Relaxed structures from a DFT study of the etch step (*N)2(*NH)SiF + HF(g) + HF(g) → (*N)2SiF2···*NH2 + HF(g) (HF adding across the Si-N back bond (to *NH), with a second HF as the proton's relay) on β-Si3N4(0001) with 6.0 F and 6.0 NH per nm²

They can include metastable forms, forms that only their symmetry keeps from distorting, and reference structures, such as a clean host or a free molecule. Many lattices were held, and may come from another functional. Learned potentials proposed many of the starting structures, and made any amorphous part.

A slab (11 F, 29 H, 60 N and 45 Si atoms), relaxed in r2SCAN+rVV10 with the first 60 atoms held:
145
Lattice="13.1581 0 0 -6.5791 11.3953 0 0 0 25" pbc="T T F"
H 10.907 0.976 6
H 6.859 1.361 6
H 1.971 1.461 6
H 4.328 4.775 6
H 0.28 5.159 6
H 8.55 5.26 6
H -2.251 8.573 6
H 6.859 8.958 6
H 1.971 9.058 6
H 4.546 1.866 6.36
H -0.657 2.727 6.36
H 9.269 3.005 6.359
H -2.033 5.664 6.36
H 5.922 6.525 6.36
H 2.689 6.803 6.359
H 4.546 9.463 6.36
H -0.657 10.323 6.36
H -3.89 10.602 6.359
N 8.772 0 7.197
Si 10.487 0.212 7.197
Si 7.731 1.379 7.197
Si 1.52 2.207 7.197
N -0.203 2.392 7.197
N 4.609 2.426 7.197
N 8.752 2.779 7.197
N 2.193 3.798 7.197
Si 3.908 4.011 7.197
Si 1.152 5.177 7.197
Si 8.099 6.006 7.197
N -1.97 6.225 7.197
N 6.376 6.191 7.197
N 2.173 6.577 7.197
N -4.386 7.597 7.197
Si -2.672 7.809 7.197
Si 7.731 8.975 7.197
Si 1.52 9.804 7.197
N -0.203 9.989 7.197
N 4.609 10.023 7.197
N -4.406 10.375 7.197
N 4.386 0 8.649
N 10.985 1.02 8.649
N 1.97 1.372 8.649
N 6.783 1.406 8.649
Si 5.059 1.591 8.649
Si -1.152 2.42 8.649
Si 9.251 3.586 8.649
N -2.193 3.799 8.649
N 4.406 4.818 8.649
N 0.203 5.205 8.649
N 8.549 5.171 8.649
Si -1.52 5.389 8.649
Si 5.427 6.218 8.649
Si 2.672 7.384 8.649
N 4.386 7.597 8.649
N -2.173 8.617 8.649
N 1.97 8.969 8.649
N 6.782 9.003 8.649
Si 5.059 9.188 8.649
Si -1.152 10.017 8.649
Si -3.908 11.183 8.649
Si 10.483 0.189 10.078
Si 7.741 1.377 10.087
Si 1.521 2.19 10.141
N -0.218 2.388 10.096
N 4.624 2.422 10.099
N 8.764 2.786 10.103
N 2.196 3.785 10.099
Si 3.907 4.002 10.086
Si 1.167 5.166 10.086
Si 8.093 6.014 10.089
N -1.949 6.215 10.108
N 6.367 6.192 10.096
N 2.166 6.59 10.103
N -4.382 7.599 10.1
Si -2.668 7.803 10.094
Si 7.743 8.99 10.091
Si 1.501 9.802 10.093
N -0.224 9.985 10.106
N 4.622 10.011 10.104
N -4.408 10.405 10.113
N 2.194 11.387 10.096
N 10.942 1.02 11.525
N 6.797 1.347 11.521
Si -1.204 2.403 11.497
N 4.36 4.863 11.505
N 0.222 5.114 11.538
N 8.58 5.19 11.528
N -2.213 8.631 11.534
N 6.787 8.947 11.524
N 1.986 8.99 11.537
N 1.935 1.401 11.62
Si 5.085 1.603 11.566
Si 9.236 3.596 11.57
Si -1.489 5.394 11.573
Si 5.422 6.219 11.557
Si 2.661 7.397 11.569
Si 5.078 9.185 11.571
Si -1.18 10.02 11.57
Si -3.936 11.218 11.603
N 4.376 0.02 11.673
N -2.187 3.798 11.686
N 4.381 7.603 11.673
N 4.756 2.594 12.92
N 8.687 2.728 12.937
N 6.44 6.14 12.931
N -1.944 6.306 12.943
N 2.093 6.547 12.946
N -0.163 9.945 12.947
N 4.631 10.118 12.94
N -4.485 10.294 12.942
Si 10.421 0.215 12.964
Si 7.712 1.343 12.972
N -0.186 2.238 12.973
Si 3.927 4.061 12.955
Si 1.183 5.127 12.968
Si 8.124 5.999 12.977
Si -2.694 7.827 12.978
Si 7.717 8.908 12.972
Si 1.519 9.797 12.982
N 2.241 3.795 13.109
N 8.777 7.57 13.125
N 2.168 11.379 13.119
Si 1.699 2.175 13.261
H -0.422 1.324 13.383
H -0.543 2.876 13.69
H 4.753 2.067 13.785
H 9.092 3.033 13.814
H -1.89 5.799 13.819
H 5.976 6.388 13.797
H 2.549 6.82 13.81
H 4.763 9.645 13.828
H -0.63 10.184 13.814
H -4.078 10.587 13.822
F 2.81 1.186 13.942
F 10.889 1.092 14.217
F 4.346 4.93 14.228
F 0.173 5.022 14.205
F 8.621 5.168 14.246
F 6.725 8.828 14.218
F 6.773 1.314 14.259
F -2.239 8.657 14.261
F 2.023 8.989 14.259
F 1.118 2.309 14.89
F 0.234 0.018 15.244
H 0.607 0.879 15.373

A slab (11 F, 29 H, 60 N and 45 Si atoms), relaxed in r2SCAN+rVV10 with the first 60 atoms held:
145
Lattice="13.1581 0 0 -6.5791 11.3953 0 0 0 25" pbc="T T F"
H 10.907 0.976 6
H 6.859 1.361 6
H 1.971 1.461 6
H 4.328 4.775 6
H 0.28 5.159 6
H 8.55 5.26 6
H -2.251 8.573 6
H 6.859 8.958 6
H 1.971 9.058 6
H 4.546 1.866 6.36
H -0.657 2.727 6.36
H 9.269 3.005 6.359
H -2.033 5.664 6.36
H 5.922 6.525 6.36
H 2.689 6.803 6.359
H 4.546 9.463 6.36
H -0.657 10.323 6.36
H -3.89 10.602 6.359
N 8.772 0 7.197
Si 10.487 0.212 7.197
Si 7.731 1.379 7.197
Si 1.52 2.207 7.197
N -0.203 2.392 7.197
N 4.609 2.426 7.197
N 8.752 2.779 7.197
N 2.193 3.798 7.197
Si 3.908 4.011 7.197
Si 1.152 5.177 7.197
Si 8.099 6.006 7.197
N -1.97 6.225 7.197
N 6.376 6.191 7.197
N 2.173 6.577 7.197
N -4.386 7.597 7.197
Si -2.672 7.809 7.197
Si 7.731 8.975 7.197
Si 1.52 9.804 7.197
N -0.203 9.989 7.197
N 4.609 10.023 7.197
N -4.406 10.375 7.197
N 4.386 0 8.649
N 10.985 1.02 8.649
N 1.97 1.372 8.649
N 6.783 1.406 8.649
Si 5.059 1.591 8.649
Si -1.152 2.42 8.649
Si 9.251 3.586 8.649
N -2.193 3.799 8.649
N 4.406 4.818 8.649
N 0.203 5.205 8.649
N 8.549 5.171 8.649
Si -1.52 5.389 8.649
Si 5.427 6.218 8.649
Si 2.672 7.384 8.649
N 4.386 7.597 8.649
N -2.173 8.617 8.649
N 1.97 8.969 8.649
N 6.782 9.003 8.649
Si 5.059 9.188 8.649
Si -1.152 10.017 8.649
Si -3.908 11.183 8.649
N 8.772 0 10.101
Si 10.488 0.202 10.091
Si 7.739 1.386 10.092
Si 1.507 2.211 10.089
N -0.219 2.386 10.103
N 4.619 2.414 10.105
N 8.754 2.795 10.103
N 2.193 3.797 10.105
Si 3.909 4 10.092
Si 1.16 5.184 10.092
Si 8.09 6.009 10.092
N -1.958 6.213 10.104
N 6.362 6.185 10.103
N 2.18 6.591 10.103
N -4.386 7.597 10.103
Si -2.669 7.797 10.091
Si 7.74 8.983 10.091
Si 1.511 9.808 10.091
N -0.218 9.985 10.103
N 4.62 10.013 10.103
N -4.402 10.393 10.103
N 10.949 1.028 11.534
N 1.991 1.395 11.537
N 6.792 1.372 11.535
N 4.371 4.827 11.535
N 0.217 5.173 11.537
N 8.573 5.196 11.536
N -2.208 8.622 11.535
N 1.998 8.995 11.533
N 6.797 8.979 11.537
Si 5.077 1.587 11.571
Si -1.166 2.406 11.571
Si 9.244 3.602 11.57
Si -1.5 5.385 11.57
Si 5.418 6.204 11.569
Si 2.671 7.402 11.566
Si 5.078 9.188 11.57
Si -1.161 9.999 11.569
Si -3.913 11.196 11.57
N -2.194 3.799 11.666
N 4.391 7.598 11.665
N -2.193 11.392 11.675
N -0.149 2.364 12.946
N 4.606 2.496 12.944
N 8.691 2.742 12.945
N 6.438 6.155 12.943
N -1.963 6.293 12.947
N 2.121 6.545 12.941
N -0.14 9.944 12.943
N 4.615 10.097 12.943
Si 10.463 0.227 12.978
Si 7.731 1.35 12.978
Si 1.532 2.239 12.959
Si 3.888 4.029 12.98
Si 1.15 5.161 12.984
Si 8.125 6.014 12.982
Si -2.69 7.817 12.978
Si 7.73 8.942 12.979
Si 1.547 9.812 12.978
N -4.462 10.339 12.953
N 2.195 3.803 13.133
N -4.382 7.594 13.13
N 2.191 11.392 13.124
H 4.702 2 13.822
H -0.583 2.675 13.816
H 9.15 3.012 13.808
H -1.925 5.77 13.816
H 5.972 6.393 13.811
H 2.541 6.846 13.813
H 4.678 9.591 13.82
H -0.606 10.173 13.813
H -3.875 10.492 13.767
F -2.239 8.676 14.248
F 10.912 1.066 14.253
F 6.766 1.324 14.251
F 2.008 1.398 14.263
F 4.354 4.862 14.258
F 0.197 5.155 14.256
F 8.62 5.196 14.256
F 6.768 8.915 14.251
F 2.043 8.994 14.255
H 0.88 0.574 15.207
F 0.186 0.344 15.798
F -0.674 2.785 15.803
H -0.541 1.862 15.932

A slab (11 F, 29 H, 60 N and 45 Si atoms), relaxed in r2SCAN+rVV10 with the first 60 atoms held:
145
Lattice="13.1581 0 0 -6.5791 11.3953 0 0 0 25" pbc="T T F"
H 10.907 0.976 6
H 6.859 1.361 6
H 1.971 1.461 6
H 4.328 4.775 6
H 0.28 5.159 6
H 8.55 5.26 6
H -2.251 8.573 6
H 6.859 8.958 6
H 1.971 9.058 6
H 4.546 1.866 6.36
H -0.657 2.727 6.36
H 9.269 3.005 6.359
H -2.033 5.664 6.36
H 5.922 6.525 6.36
H 2.689 6.803 6.359
H 4.546 9.463 6.36
H -0.657 10.323 6.36
H -3.89 10.602 6.359
N 8.772 0 7.197
Si 10.487 0.212 7.197
Si 7.731 1.379 7.197
Si 1.52 2.207 7.197
N -0.203 2.392 7.197
N 4.609 2.426 7.197
N 8.752 2.779 7.197
N 2.193 3.798 7.197
Si 3.908 4.011 7.197
Si 1.152 5.177 7.197
Si 8.099 6.006 7.197
N -1.97 6.225 7.197
N 6.376 6.191 7.197
N 2.173 6.577 7.197
N -4.386 7.597 7.197
Si -2.672 7.809 7.197
Si 7.731 8.975 7.197
Si 1.52 9.804 7.197
N -0.203 9.989 7.197
N 4.609 10.023 7.197
N -4.406 10.375 7.197
N 4.386 0 8.649
N 10.985 1.02 8.649
N 1.97 1.372 8.649
N 6.783 1.406 8.649
Si 5.059 1.591 8.649
Si -1.152 2.42 8.649
Si 9.251 3.586 8.649
N -2.193 3.799 8.649
N 4.406 4.818 8.649
N 0.203 5.205 8.649
N 8.549 5.171 8.649
Si -1.52 5.389 8.649
Si 5.427 6.218 8.649
Si 2.672 7.384 8.649
N 4.386 7.597 8.649
N -2.173 8.617 8.649
N 1.97 8.969 8.649
N 6.782 9.003 8.649
Si 5.059 9.188 8.649
Si -1.152 10.017 8.649
Si -3.908 11.183 8.649
N 8.773 -0.001 10.102
Si 10.49 0.202 10.092
Si 7.739 1.385 10.092
Si 1.509 2.212 10.092
N -0.219 2.384 10.104
N 4.625 2.418 10.103
N 8.754 2.795 10.103
N 2.194 3.799 10.101
Si 3.909 4 10.092
Si 1.159 5.183 10.093
Si 8.089 6.008 10.093
N -1.958 6.214 10.105
N 6.36 6.187 10.105
N 2.175 6.592 10.103
N -4.387 7.597 10.106
Si -2.669 7.797 10.092
Si 7.74 8.984 10.089
Si 1.509 9.808 10.091
N -0.219 9.982 10.104
N 4.625 10.013 10.103
N -4.404 10.392 10.103
N 10.957 1.02 11.537
N 2 1.402 11.531
N 6.794 1.371 11.535
N 4.371 4.828 11.536
N 0.214 5.168 11.535
N 8.573 5.196 11.537
N -2.211 8.623 11.537
N 1.993 8.994 11.535
N 6.791 8.974 11.537
Si 5.079 1.591 11.57
Si -1.157 2.403 11.577
Si 9.246 3.6 11.571
Si -1.502 5.382 11.57
Si 5.414 6.205 11.57
Si 2.661 7.398 11.57
Si 5.072 9.186 11.569
Si -1.164 10.001 11.57
Si -3.91 11.207 11.564
N 4.389 0.001 11.67
N 10.965 3.794 11.668
N 4.383 7.599 11.673
N -0.138 2.347 12.945
N 4.617 2.503 12.943
N 8.692 2.741 12.945
N 6.437 6.165 12.944
N -1.969 6.291 12.945
N 2.107 6.54 12.943
N -0.147 9.943 12.947
N -4.461 10.344 12.939
Si 10.457 0.228 12.978
Si 7.727 1.351 12.981
Si 1.546 2.216 12.983
Si 3.883 4.027 12.98
Si 1.146 5.145 12.984
Si 8.122 6.012 12.982
Si -2.688 7.819 12.981
Si 7.748 8.948 12.959
Si 1.537 9.813 12.977
N 4.606 10.088 12.954
N 2.194 3.797 13.13
N -4.385 7.594 13.134
N 2.188 11.39 13.127
H 4.636 1.978 13.811
H -0.571 2.565 13.841
H 9.151 3.01 13.809
H -1.915 5.774 13.816
H 5.959 6.334 13.822
H 2.536 6.829 13.814
H 4.438 9.504 13.767
H -0.612 10.187 13.814
H -3.986 10.605 13.796
F 10.91 1.071 14.25
F 2.076 1.377 14.232
F 2.056 8.995 14.248
F 6.766 1.323 14.254
F 4.351 4.874 14.251
F 0.186 5.137 14.253
F 8.611 5.197 14.26
F -2.235 8.663 14.258
F 6.803 8.987 14.273
H 6.548 10.435 15.178
H -0.194 1.365 15.823
F -0.212 2.303 15.821
F 6.461 11.061 15.871

A slab (11 F, 29 H, 60 N and 45 Si atoms), relaxed in r2SCAN+rVV10 with the first 60 atoms held:
145
Lattice="13.1581 0 0 -6.5791 11.3953 0 0 0 25" pbc="T T F"
H 10.907 0.976 6
H 6.859 1.361 6
H 1.971 1.461 6
H 4.328 4.775 6
H 0.28 5.159 6
H 8.55 5.26 6
H -2.251 8.573 6
H 6.859 8.958 6
H 1.971 9.058 6
H 4.546 1.866 6.36
H -0.657 2.727 6.36
H 9.269 3.005 6.359
H -2.033 5.664 6.36
H 5.922 6.525 6.36
H 2.689 6.803 6.359
H 4.546 9.463 6.36
H -0.657 10.323 6.36
H -3.89 10.602 6.359
N 8.772 0 7.197
Si 10.487 0.212 7.197
Si 7.731 1.379 7.197
Si 1.52 2.207 7.197
N -0.203 2.392 7.197
N 4.609 2.426 7.197
N 8.752 2.779 7.197
N 2.193 3.798 7.197
Si 3.908 4.011 7.197
Si 1.152 5.177 7.197
Si 8.099 6.006 7.197
N -1.97 6.225 7.197
N 6.376 6.191 7.197
N 2.173 6.577 7.197
N -4.386 7.597 7.197
Si -2.672 7.809 7.197
Si 7.731 8.975 7.197
Si 1.52 9.804 7.197
N -0.203 9.989 7.197
N 4.609 10.023 7.197
N -4.406 10.375 7.197
N 4.386 0 8.649
N 10.985 1.02 8.649
N 1.97 1.372 8.649
N 6.783 1.406 8.649
Si 5.059 1.591 8.649
Si -1.152 2.42 8.649
Si 9.251 3.586 8.649
N -2.193 3.799 8.649
N 4.406 4.818 8.649
N 0.203 5.205 8.649
N 8.549 5.171 8.649
Si -1.52 5.389 8.649
Si 5.427 6.218 8.649
Si 2.672 7.384 8.649
N 4.386 7.597 8.649
N -2.173 8.617 8.649
N 1.97 8.969 8.649
N 6.782 9.003 8.649
Si 5.059 9.188 8.649
Si -1.152 10.017 8.649
Si -3.908 11.183 8.649
N 8.773 0 10.102
Si 10.489 0.201 10.091
Si 7.739 1.385 10.092
Si 1.51 2.212 10.091
N -0.218 2.387 10.104
N 4.623 2.417 10.103
N 8.755 2.794 10.103
N 2.194 3.799 10.1
Si 3.91 4.001 10.092
Si 1.159 5.183 10.092
Si 8.089 6.008 10.092
N -1.96 6.212 10.104
N 6.361 6.188 10.105
N 2.176 6.592 10.103
N -4.387 7.597 10.105
Si -2.669 7.798 10.092
Si 7.74 8.983 10.088
Si 1.509 9.808 10.091
N -0.219 9.985 10.104
N 4.622 10.012 10.102
N -4.403 10.391 10.104
N 10.959 1.02 11.535
N 1.999 1.401 11.532
N 6.793 1.371 11.535
N 4.37 4.829 11.534
N 0.212 5.168 11.534
N 8.576 5.196 11.535
N -2.211 8.624 11.536
N 1.992 8.995 11.534
N 6.79 8.97 11.534
Si 5.078 1.591 11.571
Si -1.157 2.403 11.575
Si 9.245 3.599 11.571
Si -1.503 5.382 11.57
Si 5.414 6.206 11.57
Si 2.66 7.399 11.569
Si 5.071 9.186 11.569
Si -1.164 10.003 11.57
Si -3.912 11.204 11.567
N 4.387 0.001 11.671
N 10.966 3.793 11.671
N 4.382 7.599 11.674
N -0.136 2.344 12.948
N 4.616 2.504 12.943
N 8.688 2.742 12.945
N 6.438 6.159 12.943
N -1.968 6.292 12.944
N 2.104 6.544 12.942
N -0.147 9.944 12.947
N -4.473 10.345 12.943
Si 10.458 0.23 12.977
Si 7.725 1.351 12.982
Si 1.552 2.218 12.981
Si 3.884 4.029 12.978
Si 1.146 5.149 12.98
Si 8.123 6.011 12.98
Si -2.688 7.821 12.981
Si 7.745 8.943 12.957
Si 1.538 9.814 12.976
N 4.606 10.09 12.954
N 2.193 3.801 13.125
N -4.385 7.593 13.13
N 2.189 11.392 13.125
H 4.642 1.982 13.812
H -0.606 2.538 13.827
H 9.139 3.016 13.812
H -1.925 5.774 13.815
H 5.959 6.317 13.823
H 2.533 6.833 13.814
H 4.432 9.503 13.764
H -0.611 10.189 13.814
H -4.035 10.633 13.812
F 10.915 1.088 14.237
F 2.085 1.402 14.24
F 4.346 4.877 14.25
F 2.058 8.995 14.245
F 6.761 1.321 14.251
F 0.187 5.131 14.253
F 8.615 5.197 14.258
F -2.236 8.664 14.257
F 6.789 8.953 14.265
H 6.587 10.395 15.132
F 6.682 11.187 15.623
H 12.077 0.637 16.545
F 11.51 1.139 17.089

A slab (11 F, 29 H, 60 N and 45 Si atoms), relaxed in r2SCAN+rVV10 with the first 60 atoms held:
145
Lattice="13.1581 0 0 -6.5791 11.3953 0 0 0 25" pbc="T T F"
H 10.907 0.976 6
H 6.859 1.361 6
H 1.971 1.461 6
H 4.328 4.775 6
H 0.28 5.159 6
H 8.55 5.26 6
H -2.251 8.573 6
H 6.859 8.958 6
H 1.971 9.058 6
H 4.546 1.866 6.36
H -0.657 2.727 6.36
H 9.269 3.005 6.359
H -2.033 5.664 6.36
H 5.922 6.525 6.36
H 2.689 6.803 6.359
H 4.546 9.463 6.36
H -0.657 10.323 6.36
H -3.89 10.602 6.359
N 8.772 0 7.197
Si 10.487 0.212 7.197
Si 7.731 1.379 7.197
Si 1.52 2.207 7.197
N -0.203 2.392 7.197
N 4.609 2.426 7.197
N 8.752 2.779 7.197
N 2.193 3.798 7.197
Si 3.908 4.011 7.197
Si 1.152 5.177 7.197
Si 8.099 6.006 7.197
N -1.97 6.225 7.197
N 6.376 6.191 7.197
N 2.173 6.577 7.197
N -4.386 7.597 7.197
Si -2.672 7.809 7.197
Si 7.731 8.975 7.197
Si 1.52 9.804 7.197
N -0.203 9.989 7.197
N 4.609 10.023 7.197
N -4.406 10.375 7.197
N 4.386 0 8.649
N 10.985 1.02 8.649
N 1.97 1.372 8.649
N 6.783 1.406 8.649
Si 5.059 1.591 8.649
Si -1.152 2.42 8.649
Si 9.251 3.586 8.649
N -2.193 3.799 8.649
N 4.406 4.818 8.649
N 0.203 5.205 8.649
N 8.549 5.171 8.649
Si -1.52 5.389 8.649
Si 5.427 6.218 8.649
Si 2.672 7.384 8.649
N 4.386 7.597 8.649
N -2.173 8.617 8.649
N 1.97 8.969 8.649
N 6.782 9.003 8.649
Si 5.059 9.188 8.649
Si -1.152 10.017 8.649
Si -3.908 11.183 8.649
N 8.773 -0.001 10.102
Si 10.49 0.202 10.091
Si 7.74 1.385 10.092
Si 1.509 2.212 10.091
N -0.219 2.384 10.104
N 4.623 2.417 10.103
N 8.755 2.794 10.103
N 2.193 3.799 10.1
Si 3.909 4 10.092
Si 1.159 5.183 10.093
Si 8.089 6.008 10.093
N -1.959 6.213 10.104
N 6.36 6.189 10.105
N 2.176 6.592 10.102
N -4.387 7.597 10.106
Si -2.669 7.797 10.092
Si 7.74 8.983 10.089
Si 1.509 9.807 10.091
N -0.219 9.982 10.104
N 4.624 10.013 10.103
N -4.403 10.391 10.103
N 10.957 1.02 11.537
N 1.999 1.401 11.531
N 6.794 1.372 11.535
N 4.37 4.827 11.535
N 0.213 5.168 11.535
N 8.574 5.196 11.536
N -2.211 8.623 11.537
N 1.992 8.993 11.534
N 6.792 8.975 11.538
Si 5.079 1.592 11.57
Si -1.157 2.403 11.577
Si 9.246 3.6 11.571
Si -1.502 5.382 11.57
Si 5.414 6.205 11.57
Si 2.66 7.397 11.57
Si 5.072 9.185 11.569
Si -1.164 10.001 11.57
Si -3.91 11.207 11.563
N 4.389 0.001 11.669
N 10.965 3.794 11.667
N 4.383 7.599 11.672
N -0.138 2.346 12.945
N 4.617 2.502 12.943
N 8.692 2.741 12.945
N 6.436 6.162 12.944
N -1.97 6.291 12.945
N 2.107 6.539 12.942
N -0.147 9.942 12.947
N -4.46 10.344 12.939
Si 10.457 0.227 12.977
Si 7.727 1.351 12.98
Si 1.545 2.216 12.983
Si 3.882 4.027 12.979
Si 1.145 5.145 12.984
Si 8.122 6.012 12.981
Si -2.689 7.819 12.981
Si 7.748 8.949 12.96
Si 1.537 9.813 12.976
N 4.606 10.088 12.953
N 2.193 3.796 13.13
N 8.772 7.595 13.135
N 2.187 11.39 13.126
H 4.637 1.978 13.811
H -0.572 2.564 13.841
H 9.153 3.008 13.808
H -1.915 5.775 13.816
H 5.956 6.317 13.823
H 2.537 6.828 13.813
H 4.45 9.508 13.77
H -0.612 10.188 13.814
H -3.981 10.602 13.795
F 10.909 1.069 14.25
F 2.073 1.377 14.233
F 4.349 4.874 14.25
F 2.055 8.995 14.248
F 6.766 1.324 14.253
F 0.186 5.137 14.253
F 8.609 5.197 14.26
F -2.237 8.664 14.257
F 6.805 8.992 14.277
H 6.545 10.414 15.219
H -0.234 1.353 15.83
F -0.247 2.291 15.823
F 6.42 11.041 15.905
